Relaxed structures from a DFT study of one H2 molecule in phosphosilicate glass with one P to eight Si (modelled as Si32P4O74)

They can include metastable forms, forms that only their symmetry keeps from distorting, and reference structures, such as a clean host or a free molecule. Many lattices were held, and may come from another functional. Learned potentials proposed many of the starting structures, and made any amorphous part.

A cell of the film with one added H2 (2 H, 74 O, 4 P and 32 Si atoms), relaxed in r2SCAN+rVV10:
112
Lattice="12.0731 -0.0934 -0.0073 -0.094 11.4388 0.0469 -0.0072 0.0464 11.8446" pbc="T T T"
O 0.38 0.671 0.104
O 3.025 1.073 0.08
Si 4.093 5.955 0.158
O 5.569 1.671 0.272
O 1.319 3.099 0.331
O 9.927 11.034 0.339
Si 7.14 1.418 0.438
O 7.6 4.836 0.441
Si 8.56 10.193 0.393
O 7.325 11.239 0.53
Si 1.6 1.535 0.648
Si 1.439 4.64 0.732
O 4.026 9.887 0.726
O 9.983 2.751 0.779
P 6.954 6.099 0.762
O 3 5.031 0.895
O 5.426 6.012 1.111
O 8.602 9.245 1.71
O 7.635 2.176 1.795
O 7.595 6.809 2.016
O 6.049 8.844 2.026
O 1.582 1.279 2.234
Si 9.146 2.64 2.172
O 0.696 4.841 2.179
Si 4.657 9.62 2.167
O 0.726 7.409 2.363
Si 7.503 8.377 2.508
O 4.901 11.041 2.931
O 9.367 4.023 3.006
P 0.552 6.14 3.049
O 3.674 8.702 3.086
O 9.657 1.472 3.158
Si 1.113 0.369 3.458
O 1.798 10.413 3.567
O 11.532 11.32 3.56
O 11.213 5.855 3.701
O 7.702 8.542 4.104
Si 10.264 0.413 4.19
Si 10.293 4.595 4.199
O 1.61 5.868 4.191
Si 2.798 9.391 4.272
Si 5.042 11.158 4.544
O 9.14 10.661 4.556
O 1.52 1.303 4.709
O 11.319 3.475 4.783
O 4.806 1.265 4.925
O 6.53 10.761 4.987
Si 7.867 9.844 5.089
O 2.009 8.303 5.168
O 3.88 10.218 5.19
O 3.987 6.649 5.337
O 9.364 5.089 5.434
Si 2.355 6.732 5.351
H 11.097 8.383 5.419
O 10.607 1.104 5.621
Si 11.194 2.528 6.107
O 5.093 3.368 6.139
H 10.887 8.284 6.127
Si 1.687 1.421 6.28
P 4.675 1.883 6.358
O 3.147 2.013 6.639
O 6.081 5.702 6.605
Si 4.978 6.873 6.616
O 1.83 6.097 6.748
O 5.788 8.251 6.682
O 8.029 9.436 6.658
O 0.551 2.407 6.845
O 7.63 3.621 6.822
Si 9.062 4.368 6.86
O 1.463 11.329 6.907
O 10.195 3.246 7.144
Si 6.155 4.175 7.099
O 5.424 1.2 7.404
Si 6.855 8.963 7.684
O 4.032 6.844 7.937
O 9.064 5.429 8.067
Si 2.662 5.994 8.14
O 3.482 10.542 8.054
P 1.996 10.929 8.323
O 6.101 10.179 8.429
O 3.117 4.486 8.514
O 5.731 4.072 8.648
O 1.246 9.587 8.642
O 7.41 7.985 8.86
Si 4.704 10.471 9.163
O 1.91 0.54 9.283
O 11.378 5.63 9.289
O 1.812 6.604 9.346
Si 4.367 4.16 9.516
Si 9.787 5.433 9.515
O 4.832 0.294 10.088
O 4.297 9.184 10.076
Si 0.43 6.472 10.164
Si 0.603 9.428 10.171
O 11.5 10.428 10.231
O 4.051 2.797 10.257
O 9.589 4.027 10.26
O 9.212 6.727 10.309
O 10.51 1.523 10.38
Si 8.023 7.818 10.351
O -0.073 7.987 10.398
O 4.513 5.372 10.582
O 8.433 9.276 10.923
O 8 2.055 11.038
Si 11.142 0.224 11.125
Si 4.344 1.455 11.085
Si 9.516 2.637 11.056
O 1.867 9.522 11.178
O 6.934 7.22 11.441
Si 3.389 9.016 11.401
O 0.694 5.639 11.514
O 3.456 7.466 11.833

A cell of the film with one added H2 (2 H, 74 O, 4 P and 32 Si atoms), relaxed in r2SCAN+rVV10:
112
Lattice="12.0731 -0.0934 -0.0073 -0.094 11.4388 0.0469 -0.0072 0.0464 11.8446" pbc="T T T"
O 0.376 0.67 0.129
O 3.022 1.069 0.098
Si 4.09 5.956 0.18
O 5.566 1.669 0.288
O 1.32 3.099 0.348
Si 8.557 10.19 0.412
O 9.923 11.034 0.358
Si 7.137 1.414 0.455
O 7.595 4.832 0.464
O 7.32 11.235 0.547
Si 1.599 1.535 0.668
O 4.027 9.886 0.744
O 9.98 2.746 0.797
Si 1.438 4.638 0.754
P 6.952 6.096 0.783
O 2.998 5.032 0.92
O 5.424 6.015 1.133
O 8.601 9.244 1.73
O 7.631 2.172 1.811
O 7.597 6.809 2.033
O 6.048 8.842 2.048
Si 9.141 2.636 2.19
O 0.695 4.835 2.203
Si 4.657 9.619 2.186
O 1.586 1.284 2.256
O 0.729 7.402 2.376
Si 7.503 8.375 2.528
O 9.371 4.02 3.022
O 4.9 11.041 2.95
P 0.551 6.137 3.068
O 3.671 8.702 3.104
O 9.646 1.468 3.18
Si 1.114 0.372 3.477
O 1.798 10.416 3.587
O 11.532 11.326 3.574
H 6.079 4.31 3.664
O 11.211 5.857 3.721
H 6.738 4.639 3.78
O 7.7 8.541 4.124
Si 10.263 0.41 4.208
Si 10.294 4.593 4.216
O 1.607 5.867 4.213
Si 2.797 9.391 4.291
O 9.149 10.651 4.58
Si 5.042 11.158 4.563
O 1.521 1.303 4.731
O 11.32 3.475 4.802
O 4.804 1.265 4.946
O 6.532 10.764 5.003
Si 7.867 9.843 5.108
O 2.004 8.304 5.186
O 3.881 10.216 5.209
O 9.36 5.085 5.449
Si 2.352 6.733 5.371
O 3.985 6.651 5.358
O 10.608 1.103 5.639
Si 11.193 2.526 6.125
O 5.081 3.364 6.172
Si 1.683 1.416 6.303
P 4.672 1.875 6.383
O 6.074 5.701 6.634
Si 4.975 6.874 6.637
O 3.145 1.998 6.669
O 5.788 8.249 6.699
O 8.028 9.435 6.677
O 7.625 3.62 6.839
O 1.827 6.101 6.77
O 0.549 2.406 6.864
Si 9.057 4.364 6.877
O 1.453 11.323 6.928
Si 6.15 4.173 7.123
O 10.191 3.244 7.16
O 5.427 1.188 7.423
Si 6.854 8.961 7.703
O 4.027 6.851 7.958
O 9.063 5.425 8.084
O 3.476 10.541 8.071
Si 2.661 5.997 8.162
P 1.99 10.925 8.343
O 6.097 10.175 8.448
O 3.12 4.488 8.532
O 5.733 4.069 8.674
O 1.244 9.581 8.665
O 7.408 7.982 8.879
Si 4.7 10.469 9.179
O 1.906 0.536 9.303
O 11.376 5.626 9.311
O 1.81 6.601 9.37
Si 4.366 4.159 9.538
Si 9.785 5.429 9.534
O 4.827 0.293 10.103
O 4.292 9.183 10.093
Si 0.427 6.47 10.188
Si 0.601 9.425 10.195
O 4.044 2.796 10.276
O 9.585 4.023 10.278
O 9.21 6.723 10.328
O 11.499 10.425 10.255
O 10.511 1.521 10.399
Si 8.021 7.814 10.37
O 11.998 7.891 10.416
O 4.511 5.369 10.606
O 8.431 9.272 10.943
Si 11.141 0.223 11.147
Si 4.34 1.453 11.102
O 7.999 2.05 11.055
Si 9.514 2.633 11.075
O 1.864 9.522 11.202
Si 3.387 9.016 11.421
O 0.691 5.637 11.537
O 6.932 7.216 11.459
O 3.454 7.465 11.852

A cell of the film with one added H2 (2 H, 74 O, 4 P and 32 Si atoms), relaxed in r2SCAN+rVV10:
112
Lattice="12.0731 -0.0934 -0.0073 -0.094 11.4388 0.0469 -0.0072 0.0464 11.8446" pbc="T T T"
O 0.351 0.655 0.102
O 2.997 1.034 0.063
Si 4.074 5.932 0.161
O 5.539 1.637 0.28
O 9.912 10.992 0.348
Si 7.113 1.394 0.445
O 1.31 3.066 0.379
O 7.574 4.809 0.443
Si 8.537 10.162 0.4
O 7.309 11.217 0.538
Si 1.582 1.496 0.654
Si 1.417 4.611 0.749
O 4.005 9.86 0.738
O 9.955 2.714 0.786
P 6.929 6.071 0.77
O 2.976 5.013 0.894
O 5.402 5.985 1.122
O 8.576 9.213 1.716
O 7.603 2.156 1.801
O 7.573 6.778 2.024
O 6.025 8.813 2.037
O 1.586 1.207 2.233
Si 9.116 2.613 2.179
O 0.68 4.816 2.199
Si 4.634 9.589 2.179
O 0.72 7.383 2.38
Si 7.48 8.345 2.515
O 4.878 11.012 2.941
O 9.345 3.997 3.01
P 0.535 6.115 3.066
O 3.654 8.67 3.102
O 9.616 1.442 3.167
Si 1.094 0.321 3.462
O 1.757 10.357 3.593
O 11.506 11.302 3.555
O 11.192 5.834 3.711
O 7.682 8.508 4.111
Si 10.238 0.384 4.192
Si 10.273 4.57 4.201
O 1.586 5.835 4.212
Si 2.779 9.353 4.291
O 9.128 10.621 4.564
Si 5.024 11.128 4.553
O 1.514 1.263 4.703
O 11.298 3.445 4.778
O 4.797 1.237 4.935
O 6.512 10.728 4.992
Si 7.849 9.811 5.095
O 1.999 8.265 5.196
O 3.859 10.192 5.2
O 9.351 5.064 5.442
O 3.972 6.604 5.353
Si 2.34 6.693 5.371
O 10.582 1.076 5.623
Si 11.177 2.498 6.102
O 5.079 3.334 6.163
Si 1.674 1.382 6.274
P 4.66 1.849 6.37
O 3.13 1.975 6.645
O 6.057 5.669 6.642
Si 4.959 6.844 6.632
O 5.776 8.218 6.681
O 8.015 9.403 6.663
O 0.536 2.37 6.826
O 7.619 3.588 6.816
O 1.813 6.06 6.768
Si 9.049 4.337 6.866
O 1.446 11.29 6.904
O 10.187 3.221 7.148
Si 6.147 4.138 7.119
O 5.405 1.159 7.415
Si 6.839 8.931 7.687
O 4.005 6.845 7.949
O 9.037 5.393 8.077
O 3.466 10.505 8.054
Si 2.655 5.963 8.154
P 1.98 10.892 8.32
O 6.085 10.149 8.428
O 3.153 4.462 8.496
O 1.229 9.552 8.645
O 5.75 4.023 8.675
O 7.386 7.953 8.866
Si 4.69 10.444 9.162
O 1.897 0.507 9.276
O 11.347 5.62 9.294
O 1.8 6.538 9.372
H 1.059 3.064 9.462
H 0.365 3.331 9.469
Si 4.377 4.13 9.526
Si 9.76 5.407 9.525
O 4.817 0.272 10.081
O 4.287 9.163 10.085
Si 0.409 6.434 10.18
Si 0.589 9.399 10.177
O 11.484 10.397 10.236
O 4.028 2.774 10.265
O 9.58 3.995 10.268
O 9.181 6.696 10.322
O 10.464 1.48 10.384
Si 7.995 7.79 10.359
O 11.998 7.862 10.405
O 4.508 5.346 10.59
O 8.404 9.249 10.928
O 7.965 2.038 11.044
Si 11.116 0.191 11.13
Si 4.322 1.425 11.084
Si 9.486 2.606 11.063
O 1.854 9.505 11.181
Si 3.374 8.994 11.406
O 0.652 5.597 11.532
O 6.905 7.196 11.451
O 3.439 7.442 11.831

A cell of the film with one added H2 (2 H, 74 O, 4 P and 32 Si atoms), relaxed in r2SCAN+rVV10:
112
Lattice="12.0731 -0.0934 -0.0073 -0.094 11.4388 0.0469 -0.0072 0.0464 11.8446" pbc="T T T"
O 3.472 7.509 0.041
O 3.032 1.162 0.128
O 0.387 0.763 0.166
Si 4.103 6.045 0.214
O 5.575 1.758 0.327
O 1.33 3.192 0.382
Si 8.567 10.282 0.448
O 9.935 11.124 0.395
Si 7.147 1.507 0.495
O 7.608 4.925 0.494
O 7.332 11.328 0.588
Si 1.61 1.628 0.702
O 9.988 2.843 0.839
Si 1.451 4.731 0.786
P 6.964 6.188 0.816
O 4.037 9.975 0.779
O 3.012 5.121 0.955
O 5.437 6.103 1.166
O 8.608 9.333 1.763
O 7.638 2.267 1.852
O 7.606 6.897 2.071
O 6.055 8.929 2.086
Si 9.149 2.731 2.231
O 0.704 4.93 2.232
Si 4.664 9.707 2.221
O 1.602 1.375 2.289
O 0.734 7.498 2.409
Si 7.512 8.464 2.563
O 4.91 11.127 2.987
O 9.37 4.112 3.069
P 0.558 6.232 3.099
O 3.675 8.792 3.139
O 9.656 1.56 3.216
Si 1.127 0.468 3.513
O 11.639 -0.017 3.562
O 1.81 10.512 3.631
O 11.219 5.949 3.752
Si 10.276 0.504 4.245
O 1.615 5.961 4.242
O 7.715 8.63 4.159
Si 10.301 4.689 4.255
Si 2.806 9.482 4.329
O 9.161 10.744 4.614
Si 5.055 11.243 4.599
O 1.532 1.404 4.764
O 11.329 3.57 4.838
O 4.815 1.349 4.982
O 6.545 10.851 5.038
Si 7.882 9.933 5.143
O 2.01 8.396 5.224
O 3.896 10.299 5.247
O 3.994 6.748 5.387
Si 2.361 6.824 5.402
O 9.378 5.187 5.493
O 10.62 1.197 5.675
Si 11.205 2.621 6.161
O 5.105 3.454 6.191
Si 1.698 1.516 6.336
P 4.687 1.969 6.414
O 6.087 5.792 6.649
O 3.159 2.102 6.699
Si 4.986 6.964 6.665
O 5.799 8.34 6.735
O 8.041 9.523 6.712
O 1.842 6.184 6.799
O 0.561 2.501 6.9
O 7.641 3.715 6.874
Si 9.073 4.46 6.917
H 10.825 7.648 6.878
H 11.459 8.027 6.985
O 1.472 11.421 6.959
Si 6.164 4.267 7.149
O 10.204 3.338 7.198
O 5.437 1.287 7.46
Si 6.866 9.051 7.738
O 4.042 6.932 7.988
O 9.076 5.52 8.124
O 3.49 10.633 8.108
Si 2.672 6.085 8.193
P 2.004 11.022 8.376
O 6.11 10.267 8.48
O 3.123 4.576 8.572
O 5.739 4.169 8.698
O 1.252 9.68 8.694
O 7.42 8.073 8.914
Si 4.714 10.559 9.215
O 1.92 0.633 9.334
O 11.389 5.712 9.352
O 1.82 6.7 9.394
Si 4.377 4.251 9.57
Si 9.797 5.523 9.574
O 4.841 0.382 10.14
O 4.307 9.272 10.128
Si 0.441 6.564 10.218
Si 0.611 9.519 10.225
O 4.065 2.886 10.307
O 9.593 4.116 10.318
O 11.511 10.521 10.29
O 10.519 1.616 10.44
O 9.224 6.819 10.365
Si 8.034 7.909 10.405
O -0.064 8.078 10.451
O 4.523 5.461 10.639
O 8.44 9.368 10.976
Si 4.354 1.543 11.137
O 8.008 2.144 11.096
Si 9.522 2.728 11.116
Si 11.151 0.316 11.184
O 1.877 9.613 11.23
O 6.945 7.311 11.495
Si 3.399 9.105 11.454
O 0.713 5.735 11.569

A cell of the film with one added H2 (2 H, 74 O, 4 P and 32 Si atoms), relaxed in r2SCAN+rVV10:
112
Lattice="11.4814 -0.0971 -0.2241 -0.0976 11.6864 0.1578 -0.2229 0.1594 11.5289" pbc="T T T"
O 10.405 3.471 -0.131
Si 5.223 1.03 -0.04
O 9.051 8.355 0.02
Si 3.529 8.199 0.223
O 7.815 3.57 0.318
Si 11.265 2.224 0.388
O 10.253 0.948 0.541
Si 9.21 4.384 0.469
O 8.345 10.868 0.885
O 2.183 0.166 1.055
P 5.901 7.109 1.103
O 3.106 9.447 1.121
O 1.538 4.876 1.22
O 4.332 7.13 1.185
O 6.509 8.434 1.186
O 0.379 8.278 1.368
O 5.509 1.04 1.555
O 10.626 10.44 1.611
P 9.532 11.548 1.669
O 9.511 4.784 1.988
O 0.42 2.72 2.074
Si 2.614 10.612 2.107
O 6.391 6.181 2.244
P 1.467 3.89 2.284
O 2.787 3.078 2.538
Si 0.041 9.362 2.504
O 9.259 0.378 2.817
O 5.268 3.954 2.868
Si 5.104 0.449 3.01
O 1.405 10.059 3.02
O 3.817 11.056 3.057
Si 6.215 5.115 3.47
O 10.735 8.567 3.464
Si 4.047 3.159 3.572
Si 9.239 4.846 3.575
O 1.059 4.478 3.678
H 5.471 8.746 3.77
O 4.545 1.674 3.923
O 7.675 4.578 3.855
O 6.23 11.395 3.89
O 9.635 6.298 4.143
O 10.143 3.715 4.287
H 5.206 8.412 4.383
Si 10.615 7.475 4.637
O 5.515 5.711 4.81
Si 0.232 3.73 4.878
O 3.574 3.994 4.868
O 0.776 2.209 4.974
O 3.097 6.667 5.143
O 8.033 9.88 5.17
O 0.551 6.963 5.296
Si 7.017 11.134 5.255
Si 4.065 5.42 5.498
O 7.771 0.832 5.58
O 10.011 8.249 5.905
O 1.923 9.023 5.901
O 10.336 0.916 5.988
Si 1.935 7.406 6.007
Si 0.441 1.282 6.273
O 0.48 4.435 6.313
O 1.151 11.587 6.293
Si 8.649 8.965 6.362
O 6.011 10.736 6.49
Si 8.904 1.373 6.573
O 3.607 10.905 6.674
O 8.745 2.963 6.774
O 7.618 7.788 6.793
Si 2.066 10.358 6.778
O 4.008 5.182 7.099
O 4.667 8.632 7.107
P 4.826 10.079 7.222
O 0.802 2.192 7.594
O 2.075 6.899 7.555
O 9.016 9.903 7.611
O 8.43 5.379 7.676
Si 0.552 3.798 7.821
O 8.804 0.711 8.061
Si 8.987 3.912 8.066
Si 7.718 6.785 8.053
Si 2.912 5.664 8.22
O 10.601 3.948 8.348
O 1.75 9.986 8.319
O 1.812 4.501 8.567
Si 9.487 11.044 8.634
O 11.089 11.286 8.576
O 6.261 6.539 8.688
O 4.981 10.606 8.686
O 8.646 7.542 9.136
O 8.129 3.316 9.317
O 3.813 6.012 9.536
Si 0.929 10.749 9.479
O 1.989 0.209 9.918
Si 5.397 5.855 9.854
O 5.76 4.292 9.965
O 9.186 10.65 10.145
Si 5.212 10.13 10.226
Si 6.938 3.289 10.423
O 10.904 7.25 10.41
O 6.775 9.819 10.374
O 4.273 8.852 10.547
Si 9.3 7.299 10.577
O 6.213 1.864 10.661
O 0.513 9.745 10.659
O 8.814 5.873 11.119
Si 2.093 1.172 11.207
O 3.552 1.892 11.186
O 0.806 2.166 11.161
O 1.998 7.645 11.16
Si 8.163 9.945 11.17
O 4.775 11.338 11.183
O 5.905 6.498 11.288
Si 0.525 8.275 11.335

A cell of the film with one added H2 (2 H, 74 O, 4 P and 32 Si atoms), relaxed in r2SCAN+rVV10:
112
Lattice="11.4814 -0.0971 -0.2241 -0.0976 11.6864 0.1578 -0.2229 0.1594 11.5289" pbc="T T T"
O 10.413 3.485 -0.151
Si 5.233 1.041 -0.041
O 9.065 8.372 -0.004
Si 3.539 8.211 0.208
O 7.822 3.586 0.296
Si 11.273 2.24 0.372
Si 9.217 4.398 0.449
O 10.26 0.965 0.528
O 8.353 10.883 0.861
O 2.188 0.176 1.042
P 5.914 7.118 1.082
O 3.108 9.456 1.107
O 1.541 4.896 1.198
O 4.345 7.143 1.17
O 6.526 8.441 1.159
O 0.386 8.288 1.343
O 5.512 1.053 1.555
O 10.634 10.452 1.583
P 9.539 11.559 1.648
O 9.517 4.794 1.969
O 0.427 2.741 2.058
Si 2.615 10.62 2.092
O 6.404 6.191 2.224
P 1.472 3.912 2.264
O 2.794 3.103 2.519
Si 0.042 9.371 2.478
O 9.265 0.38 2.8
O 5.281 3.962 2.855
Si 5.098 0.459 3.006
O 1.403 10.066 3.002
O 3.815 11.062 3.047
O 10.728 8.574 3.432
Si 6.227 5.127 3.451
Si 4.051 3.176 3.557
Si 9.249 4.852 3.556
O 1.064 4.502 3.658
O 7.685 4.588 3.84
O 4.535 1.687 3.913
O 6.214 11.398 3.896
O 9.652 6.301 4.129
O 10.153 3.717 4.263
Si 10.623 7.488 4.613
O 3.583 4.021 4.848
O 5.526 5.739 4.783
Si 0.242 3.747 4.857
O 0.8 2.232 4.954
O 3.11 6.695 5.119
O 8.024 9.888 5.159
Si 7.023 11.154 5.25
O 0.564 6.991 5.273
O 7.798 0.852 5.545
Si 4.078 5.448 5.474
O 10.017 8.266 5.878
O 1.946 9.049 5.879
O 10.36 0.94 5.966
Si 1.949 7.433 5.984
Si 0.465 1.304 6.253
O 0.479 4.455 6.293
Si 8.656 8.975 6.344
O 1.171 11.609 6.273
Si 8.925 1.39 6.547
O 6.035 10.785 6.508
O 3.625 10.934 6.659
O 8.758 2.978 6.754
O 7.63 7.794 6.775
Si 2.086 10.381 6.759
H 5.722 2.202 7.088
O 4.02 5.21 7.075
O 4.7 8.669 7.106
P 4.844 10.117 7.223
H 5.06 2.288 7.421
O 2.088 6.925 7.531
O 0.825 2.213 7.574
O 9.032 9.914 7.59
O 8.441 5.388 7.663
Si 0.563 3.818 7.801
O 8.818 0.723 8.031
Si 7.729 6.794 8.037
Si 8.997 3.922 8.051
Si 2.923 5.688 8.196
O 10.612 3.956 8.333
O 1.766 10.005 8.298
O 1.822 4.526 8.542
Si 9.5 11.058 8.61
O 11.102 11.301 8.554
O 6.273 6.549 8.672
O 4.974 10.646 8.689
O 8.659 7.556 9.115
O 8.136 3.32 9.298
O 3.823 6.028 9.515
Si 0.942 10.763 9.459
Si 5.406 5.863 9.833
O 1.999 0.222 9.904
O 5.765 4.298 9.941
O 9.196 10.668 10.122
Si 5.22 10.148 10.22
O 6.785 9.834 10.35
Si 6.944 3.297 10.403
O 10.916 7.259 10.386
O 4.282 8.867 10.534
Si 9.312 7.313 10.556
O 0.526 9.753 10.633
O 6.221 1.873 10.656
O 0.816 2.179 11.148
O 8.823 5.89 11.102
O 2.01 7.654 11.141
Si 8.173 9.961 11.145
Si 2.102 1.183 11.194
O 3.562 1.901 11.177
O 4.789 11.345 11.194
O 5.911 6.501 11.27
Si 0.536 8.284 11.312

A cell of the film with one added H2 (2 H, 74 O, 4 P and 32 Si atoms), relaxed in r2SCAN+rVV10:
112
Lattice="11.4814 -0.0971 -0.2241 -0.0976 11.6864 0.1578 -0.2229 0.1594 11.5289" pbc="T T T"
O 10.413 3.47 -0.13
Si 5.23 1.024 -0.025
O 9.061 8.355 0.02
Si 3.533 8.194 0.221
O 7.823 3.567 0.32
Si 11.273 2.224 0.389
O 10.262 0.946 0.541
Si 9.217 4.382 0.47
O 8.35 10.869 0.88
O 2.187 0.162 1.059
P 5.909 7.104 1.1
O 3.103 9.44 1.118
O 1.538 4.88 1.221
O 4.339 7.126 1.183
O 6.518 8.428 1.186
O 0.381 8.27 1.361
O 5.509 1.035 1.571
O 10.628 10.433 1.604
P 9.538 11.545 1.666
O 9.519 4.78 1.99
O 0.427 2.721 2.076
Si 2.612 10.603 2.107
O 6.397 6.17 2.236
P 1.471 3.894 2.284
O 2.794 3.086 2.536
Si 0.039 9.353 2.497
O 9.266 0.375 2.814
O 5.282 3.939 2.874
Si 5.096 0.438 3.021
O 1.401 10.049 3.017
O 3.814 11.04 3.061
Si 6.224 5.109 3.466
O 10.73 8.556 3.453
Si 4.051 3.155 3.575
Si 9.247 4.837 3.576
O 1.063 4.48 3.68
O 4.532 1.665 3.929
O 7.682 4.573 3.856
O 6.214 11.379 3.91
O 9.647 6.285 4.151
O 10.15 3.701 4.284
Si 10.621 7.471 4.633
O 5.522 5.723 4.796
Si 0.238 3.727 4.878
O 3.584 3.999 4.867
O 0.793 2.21 4.976
O 3.105 6.674 5.136
O 8.024 9.87 5.177
O 0.56 6.97 5.295
Si 7.022 11.136 5.265
Si 4.075 5.429 5.491
O 7.794 0.834 5.562
O 10.017 8.251 5.898
O 1.94 9.028 5.9
O 10.352 0.92 5.989
Si 1.945 7.412 6.003
Si 0.457 1.283 6.275
O 0.477 4.435 6.313
O 1.165 11.589 6.296
Si 8.654 8.958 6.363
O 6.029 10.762 6.519
Si 8.916 1.373 6.568
O 3.62 10.911 6.679
O 8.756 2.961 6.775
O 7.63 7.775 6.792
Si 2.08 10.36 6.78
O 4.02 5.19 7.092
O 4.696 8.646 7.122
P 4.841 10.094 7.237
H 5.443 2.305 7.282
O 0.818 2.193 7.596
O 2.088 6.904 7.55
O 9.027 9.895 7.61
O 8.443 5.372 7.684
H 5.508 1.759 7.785
Si 0.56 3.798 7.822
O 8.808 0.704 8.051
Si 8.996 3.905 8.072
Si 7.726 6.777 8.055
Si 2.922 5.666 8.215
O 1.759 9.985 8.32
O 10.611 3.94 8.354
O 1.82 4.505 8.561
Si 9.494 11.041 8.63
O 11.096 11.285 8.575
O 6.268 6.527 8.684
O 4.978 10.625 8.703
O 8.647 7.541 9.139
O 8.136 3.306 9.321
O 3.821 6.009 9.534
Si 0.935 10.747 9.479
O 1.995 0.204 9.922
Si 5.404 5.848 9.852
O 5.765 4.285 9.97
O 9.191 10.649 10.141
Si 5.218 10.129 10.237
Si 6.944 3.282 10.426
O 10.909 7.244 10.403
O 6.781 9.814 10.373
O 4.278 8.85 10.549
Si 9.306 7.297 10.578
O 6.221 1.857 10.674
O 0.518 9.738 10.654
O 8.819 5.872 11.122
Si 2.1 1.168 11.211
O 3.56 1.885 11.192
O 0.816 2.165 11.164
O 2.003 7.638 11.155
Si 8.17 9.944 11.167
O 4.787 11.329 11.206
O 5.911 6.496 11.283
Si 0.53 8.267 11.329

A cell of the film with one added H2 (2 H, 74 O, 4 P and 32 Si atoms), relaxed in r2SCAN+rVV10:
112
Lattice="11.4814 -0.0971 -0.2241 -0.0976 11.6864 0.1578 -0.2229 0.1594 11.5289" pbc="T T T"
O 10.404 3.475 -0.129
Si 5.222 1.031 -0.02
O 9.049 8.363 0.016
Si 3.526 8.198 0.229
O 7.814 3.582 0.318
Si 11.262 2.227 0.39
O 10.247 0.952 0.544
Si 9.211 4.392 0.469
O 8.334 10.878 0.875
O 2.171 0.158 1.05
P 5.902 7.106 1.097
O 3.101 9.44 1.135
O 1.535 4.877 1.218
O 4.333 7.125 1.185
O 6.509 8.431 1.179
O 0.369 8.281 1.358
O 5.503 1.037 1.576
O 10.609 10.44 1.608
P 9.52 11.551 1.666
O 9.51 4.79 1.99
O 0.418 2.722 2.076
Si 2.599 10.609 2.11
O 6.395 6.176 2.235
P 1.464 3.894 2.284
O 2.784 3.083 2.541
Si 0.024 9.36 2.497
O 9.242 0.378 2.814
O 5.269 3.949 2.87
Si 5.085 0.446 3.027
O 1.385 10.058 3.018
O 3.793 11.059 3.068
Si 6.216 5.115 3.464
O 10.717 8.556 3.45
Si 4.043 3.163 3.576
Si 9.237 4.841 3.576
O 1.055 4.485 3.677
O 4.531 1.677 3.936
O 7.673 4.574 3.855
O 6.196 11.378 3.919
O 9.636 6.287 4.155
O 10.141 3.704 4.28
Si 10.611 7.474 4.633
O 5.515 5.731 4.794
Si 0.229 3.733 4.876
O 3.574 4.01 4.865
O 0.785 2.216 4.974
O 3.097 6.683 5.133
O 8.017 9.878 5.178
O 0.551 6.974 5.291
Si 7.011 11.141 5.27
Si 4.068 5.439 5.489
O 7.781 0.841 5.565
O 10.009 8.256 5.898
O 1.927 9.034 5.897
O 10.343 0.922 5.981
Si 1.935 7.417 6.001
Si 0.448 1.289 6.272
O 0.466 4.441 6.311
O 1.161 11.597 6.294
Si 8.646 8.963 6.363
O 6.026 10.765 6.53
Si 8.911 1.377 6.565
O 3.615 10.911 6.669
O 8.751 2.966 6.775
O 7.621 7.781 6.79
Si 2.074 10.366 6.775
O 4.013 5.2 7.09
O 4.69 8.648 7.121
P 4.832 10.096 7.239
O 2.077 6.909 7.548
O 0.802 2.199 7.594
O 9.021 9.9 7.611
O 8.431 5.377 7.684
Si 0.55 3.804 7.82
H 4.395 2.317 7.871
O 8.806 0.71 8.049
H 3.919 1.81 8.139
Si 8.988 3.911 8.072
Si 7.716 6.783 8.053
Si 2.913 5.672 8.212
O 1.757 9.994 8.317
O 10.602 3.949 8.355
O 1.812 4.51 8.558
Si 9.49 11.046 8.629
O 11.091 11.289 8.572
O 6.258 6.534 8.683
O 4.955 10.626 8.705
O 8.637 7.548 9.136
O 8.126 3.309 9.319
O 3.811 6.013 9.532
Si 0.935 10.758 9.475
Si 5.394 5.851 9.849
O 1.994 0.223 9.911
O 5.757 4.288 9.96
O 9.185 10.656 10.14
Si 5.205 10.136 10.238
Si 6.936 3.289 10.427
O 10.902 7.266 10.393
O 6.77 9.824 10.367
Si 9.299 7.308 10.573
O 4.269 8.856 10.556
O 6.213 1.865 10.682
O 0.525 9.756 10.658
O 8.822 5.881 11.119
Si 2.091 1.174 11.21
O 3.55 1.892 11.204
O 0.803 2.167 11.163
O 1.995 7.644 11.163
Si 8.158 9.952 11.163
O 4.776 11.337 11.206
O 5.903 6.495 11.282
Si 0.524 8.282 11.327
